Relaxed structures: P4/nmm LaCuOS(102) on Pm-3m TlBr(110)

1 cell of LaCuOS(102) on 2 of TlBr(110), with [010] along [001]; the film is strained by −0.3% and −3.6% in the plane and +1.9% along its normal. The learned potential PET-MAD placed the film on the substrate, for up to three pairs of terminations. DFT then relaxed up to 6 Å on each side of the interface, with the rest of the substrate held and the rest of the film rigid, and the same atoms of each slab alone.

The interface (14 Br, 14 Cu, 14 La, 14 O, 14 S and 14 Tl atoms), relaxed in r2SCAN+rVV10:
84
Lattice="3.9523 0 0 0 11.1787 0 0 0 51.84" pbc="T T F"
Br 1.959 2.802 6.646
Tl 3.936 5.584 6.64
Br 1.959 8.392 6.646
Tl 3.936 11.173 6.64
Br 1.966 0.004 9.383
Tl 3.947 2.797 9.391
Br 1.966 5.594 9.383
Tl 3.947 8.387 9.391
Tl 0 0 12.263
Br 1.976 2.795 12.263
Tl 0 5.589 12.263
Br 1.976 8.384 12.263
Br 1.976 0 15.058
Tl 0 2.795 15.058
Br 1.976 5.589 15.058
Tl 0 8.384 15.058
Tl 0 0 17.852
Br 1.976 2.795 17.852
Tl 0 5.589 17.852
Br 1.976 8.384 17.852
Br 1.984 0.014 20.437
Tl 0.006 8.37 20.618
Tl 0.007 2.802 20.727
Br 1.984 5.547 20.84
Tl 0.014 11.052 23.177
Br 1.991 8.426 23.519
Tl 0.014 5.844 23.694
Br 1.993 2.533 23.791
O 0.021 10.969 25.684
La 0.021 2.064 26.458
Cu 0.022 5.53 26.451
S 0.021 7.771 26.609
La 1.997 10.05 26.565
S 1.998 4.53 26.866
O 1.997 1.076 27.268
Cu 1.998 6.859 27.613
O 0.022 2.425 28.779
Cu 0.023 8.041 28.939
S 0.021 10.313 29.39
La 0.022 4.659 29.537
La 1.998 1.486 29.655
S 1.998 7.074 29.949
O 1.998 3.698 30.362
Cu 1.998 9.39 30.395
O 0.022 5.044 31.838
Cu 0.023 10.606 31.808
S 0.023 1.711 32.37
La 0.023 7.277 32.459
La 1.998 4.118 32.697
S 1.997 9.689 32.786
O 1.999 6.356 33.319
Cu 2 0.798 33.353
Cu 0.023 2.04 34.756
O 0.022 7.657 34.786
S 0.023 4.324 35.318
La 0.023 9.889 35.408
La 1.998 6.73 35.645
S 1.997 1.123 35.734
Cu 2 3.41 36.301
O 1.999 8.968 36.267
Cu 0.023 4.652 37.704
O 0.022 10.269 37.734
S 0.023 6.936 38.267
La 0.023 1.323 38.356
La 1.998 9.342 38.593
S 1.997 3.735 38.682
O 1.999 0.402 39.215
Cu 2 6.023 39.249
O 0.022 1.732 40.672
Cu 0.025 7.274 40.665
S 0.025 9.57 41.143
La 0.022 3.976 41.265
La 1.996 0.786 41.51
S 2.002 6.333 41.622
O 1.999 3.05 42.148
Cu 1.999 8.609 42.17
Cu 0.023 9.789 43.481
O 0.023 4.368 43.625
S 0.026 1.014 44.26
La 1.998 3.428 44.412
La 0.022 6.555 44.391
S 1.999 8.86 44.515
Cu 2.002 11.12 44.553
O 2.001 5.625 45.181

The strained slab of P4/nmm LaCuOS(102) alone (14 Cu, 14 La, 14 O and 14 S atoms), relaxed in r2SCAN+rVV10:
56
Lattice="3.9523 0 0 0 11.1787 0 0 0 33.6" pbc="T T F"
O 0.027 11.008 7.101
Cu 0.026 5.491 7.744
S 0.028 7.747 7.787
La 0.027 2.023 7.893
La 2.004 10.071 7.904
S 2.002 4.43 8.013
O 2.003 1.076 8.666
Cu 2.003 6.83 8.801
Cu 0.028 8.016 10.126
O 0.027 2.39 10.154
S 0.025 10.283 10.685
La 0.028 4.657 10.803
La 2.003 1.459 11.041
S 2.005 7.051 11.16
O 2.003 3.705 11.642
Cu 1.999 9.345 11.65
O 0.027 5.04 13.108
Cu 0.028 10.602 13.078
S 0.028 1.707 13.641
La 0.028 7.273 13.73
La 2.003 4.114 13.967
S 2.003 9.685 14.056
Cu 2.005 0.794 14.623
O 2.004 6.352 14.589
Cu 0.028 2.036 16.026
O 0.027 7.653 16.056
S 0.028 4.32 16.589
La 0.028 9.885 16.678
La 2.003 6.726 16.915
S 2.003 1.119 17.004
O 2.004 8.964 17.538
Cu 2.005 3.407 17.572
Cu 0.028 4.649 18.975
O 0.027 10.265 19.005
S 0.028 6.932 19.537
La 0.028 1.319 19.627
La 2.003 9.339 19.863
S 2.003 3.731 19.953
O 2.004 0.398 20.486
Cu 2.005 6.019 20.52
O 0.028 1.728 21.942
Cu 0.031 7.27 21.935
S 0.03 9.566 22.414
La 0.028 3.972 22.536
La 2.002 0.782 22.781
S 2.007 6.329 22.892
O 2.005 3.046 23.419
Cu 2.005 8.605 23.441
Cu 0.028 9.785 24.752
O 0.029 4.364 24.895
S 0.031 1.01 25.531
La 2.003 3.424 25.683
La 0.028 6.551 25.662
S 2.005 8.856 25.785
Cu 2.007 11.116 25.823
O 2.007 5.622 26.451
